Relaxed point defects in Ga4SiSb2Te (I-42m)

Each is one defect in a periodic cell, named by the atoms that it adds and removes. Nearby atoms may have rearranged, and its site needn't be the most stable one. Unless it was free, the lattice is the bulk crystal's, which may come from another functional.

Te in place of one Sb atom (Ga64Sb31Si16Te17, charge +1), relaxed in r2SCAN:
128
Lattice="12.0449 12.0449 0 -12.0449 12.0449 0 0 12.0449 12.0503" pbc="T T T"
Te -3.011 9.023 0
Si -6.02 12.047 -0.001
Si -0.002 12.048 0.002
Si 6.021 12.049 0.002
Te -3.012 15.048 0.005
Te 3.01 15.05 0.003
Si -0.001 18.069 0.002
Si 6.018 18.07 0.001
Te -3.01 21.074 0
Te 3.007 21.073 0
Ga -1.418 4.728 1.401
Ga -7.377 10.687 1.45
Ga -10.627 13.345 1.403
Ga -4.674 7.38 1.456
Ga 1.354 7.395 1.461
Ga -1.362 10.694 1.459
Ga 4.666 10.695 1.467
Ga -4.668 13.395 1.463
Ga 1.35 13.399 1.464
Ga 7.366 13.404 1.469
Ga -7.361 16.71 1.466
Ga -1.355 16.715 1.465
Ga 4.662 16.716 1.462
Ga -4.667 19.42 1.466
Ga 1.357 19.416 1.461
Ga -1.35 22.718 1.463
Sb 3.014 6.033 2.995
Sb -6.02 9.038 3.013
Sb 0.003 9.042 3.011
Sb 6.027 9.036 3.011
Sb 3.003 12.049 3.014
Sb 9.025 12.035 2.999
Sb -3.016 12.051 3.014
Sb -6.012 15.056 3.015
Sb 0.006 15.061 3.012
Sb 6.018 15.058 3.015
Sb -3.016 18.073 3.015
Sb 3.006 18.07 3.016
Sb 9.019 18.073 3.031
Sb 0.003 21.069 3.013
Sb 3.017 24.087 3.028
Te 0.002 27.094 3.017
Ga -1.653 7.694 4.56
Ga -4.364 10.392 4.557
Ga 1.658 10.39 4.561
Ga -7.663 13.705 4.567
Ga -1.654 13.706 4.562
Ga 4.363 13.697 4.566
Ga -4.362 16.414 4.563
Ga 1.657 16.409 4.56
Ga 7.659 16.409 4.562
Ga -10.334 16.479 4.623
Ga -7.672 19.725 4.573
Ga -1.659 19.722 4.569
Ga 4.363 19.727 4.56
Ga -4.37 22.427 4.572
Ga 1.65 22.42 4.556
Ga -1.717 25.682 4.63
Si -3.015 9.041 6.025
Si 3.01 9.039 6.022
Te -0.003 12.036 6.023
Si -3.012 15.059 6.023
Si 3.01 15.058 6.022
Si 9.024 15.087 6.042
Te -6.024 18.057 6.029
Te -0.002 18.059 6.025
Te 6.018 18.062 6.026
Te 12.037 18.067 6.034
Si -3.014 21.076 6.029
Si 3.008 21.082 6.025
Te -6.024 24.081 6.026
Te 0.003 24.076 6.032
Te 6.019 24.082 6.027
Si 3.011 27.08 6.039
Ga -1.659 10.39 7.488
Ga -4.371 13.71 7.485
Ga 1.656 13.696 7.478
Ga -7.688 16.42 7.491
Ga -1.661 16.409 7.485
Ga 4.362 16.405 7.487
Ga -10.378 19.736 7.498
Ga -4.372 19.726 7.493
Ga 1.649 19.723 7.483
Ga 7.676 19.729 7.487
Ga -7.678 22.426 7.489
Ga -1.671 22.422 7.502
Ga 4.358 22.434 7.49
Ga -4.367 25.737 7.49
Ga 1.646 25.744 7.507
Ga -1.654 28.462 7.508
Sb -3.015 12.05 9.033
Sb 3.017 12.046 9.03
Sb -0.003 15.056 9.028
Sb 6.022 15.062 9.036
Sb -9.032 18.073 9.045
Sb -3.007 18.067 9.035
Sb 3.019 18.073 9.032
Sb 9.035 18.078 9.044
Sb -6.029 21.082 9.041
Sb -0.003 21.076 9.044
Sb 6.015 21.086 9.039
Sb 12.038 21.086 9.043
Sb -3.007 24.092 9.043
Sb 3.016 24.091 9.046
Sb -0.007 27.104 9.048
Sb 6.01 27.105 9.036
Ga -1.36 13.407 10.569
Ga -4.677 16.724 10.58
Ga 1.362 16.705 10.568
Ga -7.374 19.425 10.587
Ga -1.362 19.417 10.586
Ga 4.671 19.421 10.585
Ga -10.68 22.741 10.585
Ga -4.669 22.732 10.588
Ga 1.351 22.737 10.592
Ga 7.377 22.74 10.59
Ga -7.367 25.431 10.574
Ga -1.357 25.442 10.592
Ga 4.668 25.449 10.592
Ga -4.662 28.754 10.593
Ga 1.358 28.76 10.594
Ga -1.348 31.467 10.589
Si 0.03 18.075 12.035
Si 6.026 18.073 12.048
Te 3.015 21.074 12.049
Si 12.02 24.089 12.037
Te -9.026 27.102 12.046
Te 9.03 27.093 12.048

Sb in place of one Te atom (Ga64Sb33Si16Te15, charge -1), relaxed in r2SCAN:
128
Lattice="12.0449 12.0449 0 -12.0449 12.0449 0 0 12.0449 12.0503" pbc="T T T"
Si -0.002 6.026 -0.001
Si 6.023 6.023 0
Te 3.015 9.02 0.003
Te 3.01 15.049 0
Te 9.035 15.045 -0.001
Si 0 24.094 0.01
Ga -1.346 4.665 1.462
Ga -4.669 7.381 1.463
Ga 1.355 7.371 1.466
Ga -7.384 10.703 1.463
Ga -1.351 10.697 1.46
Ga 4.666 10.693 1.461
Ga -10.689 13.401 1.48
Ga -4.674 13.402 1.462
Ga 1.347 13.396 1.461
Ga 7.379 13.389 1.467
Ga -7.379 16.713 1.463
Ga -1.358 16.716 1.461
Ga 4.664 16.715 1.462
Ga -4.673 19.421 1.465
Ga 1.34 19.427 1.465
Ga -1.361 22.733 1.472
Sb -3.015 6.024 3.009
Sb -6.022 9.041 3.011
Sb 0.008 9.04 3.011
Sb 6.025 9.039 3.017
Sb -3.015 12.051 3.01
Sb 3.006 12.051 3.012
Sb 9.033 12.059 3.021
Sb -6.026 15.054 3.019
Sb 0.004 15.061 3.012
Sb 6.028 15.06 3.01
Sb 12.031 15.054 3.022
Sb -9.041 18.063 3.021
Sb -3.017 18.071 3.016
Sb 3.004 18.076 3.01
Sb 0.013 21.088 3.021
Sb 2.998 24.072 3.026
Ga -1.652 7.681 4.56
Ga -4.361 10.39 4.56
Ga 1.66 10.391 4.561
Ga -7.695 13.7 4.568
Ga -1.653 13.702 4.563
Ga 4.366 13.704 4.564
Ga -10.386 16.391 4.564
Ga -4.369 16.41 4.557
Ga 1.659 16.412 4.56
Ga 7.682 16.411 4.565
Ga -7.678 19.723 4.566
Ga -1.662 19.739 4.564
Ga 4.361 19.732 4.569
Ga -4.352 22.429 4.564
Ga 1.589 22.494 4.623
Ga -1.599 25.687 4.619
Si -3.009 9.036 6.022
Si 3.01 9.038 6.025
Te -0.001 12.036 6.024
Si -3.012 15.06 6.022
Si 3.01 15.06 6.025
Si 9.045 15.05 5.997
Te -12.042 18.064 6.024
Te -6.022 18.06 6.029
Te -0.002 18.061 6.023
Te 6.021 18.063 6.02
Si -2.998 21.097 6.047
Si 2.997 21.097 6.002
Te -6.023 24.085 6.023
Sb -0.003 24.098 6.025
Te 6.026 24.082 6.026
Si 3 27.092 6.048
Ga -1.592 22.494 7.426
Ga 1.598 25.685 7.427
Ga -1.66 10.388 7.488
Ga -4.366 13.704 7.487
Ga 1.654 13.703 7.486
Ga -7.684 16.406 7.482
Ga -1.659 16.41 7.487
Ga 4.365 16.412 7.488
Ga -10.391 19.729 7.489
Ga -4.362 19.73 7.48
Ga 1.659 19.739 7.483
Ga 7.676 19.727 7.484
Ga -7.683 22.436 7.488
Ga 4.35 22.431 7.485
Ga -4.349 25.751 7.482
Ga -1.657 28.438 7.482
Sb -3.005 12.05 9.037
Sb 3.017 12.052 9.04
Sb -0.004 15.06 9.038
Sb 6.025 15.059 9.031
Sb -9.027 18.07 9.039
Sb -3.005 18.074 9.039
Sb 3.014 18.072 9.035
Sb 9.04 18.067 9.027
Sb -6.023 21.086 9.039
Sb -0.015 21.089 9.029
Sb 6.016 21.083 9.035
Sb 12.037 21.084 9.041
Sb -2.998 24.077 9.025
Sb 3.012 24.106 9.031
Sb 0.016 27.1 9.028
Sb 6.016 27.104 9.04
Ga -1.347 13.396 10.586
Ga -4.663 16.712 10.589
Ga 1.358 16.715 10.59
Ga -7.375 19.427 10.585
Ga -1.341 19.427 10.581
Ga 4.672 19.419 10.584
Ga -10.692 22.742 10.589
Ga 1.362 22.732 10.576
Ga 7.377 22.737 10.587
Ga -4.66 22.75 10.584
Ga -7.368 25.449 10.584
Ga -1.354 25.448 10.567
Ga 4.666 25.437 10.584
Ga -4.664 28.761 10.586
Ga 1.349 28.757 10.586
Ga -1.357 31.462 10.583
Si -6.022 18.072 12.049
Te -3.009 21.074 12.048
Te 9.03 21.067 12.045
Si -6.023 24.091 12.049
Si 0 24.093 12.037
Si 6.022 24.095 12.049
Te -9.033 27.091 12.049
Te -3.011 27.093 12.049
Si 0.001 30.116 12.048
Te 3.007 33.118 12.049
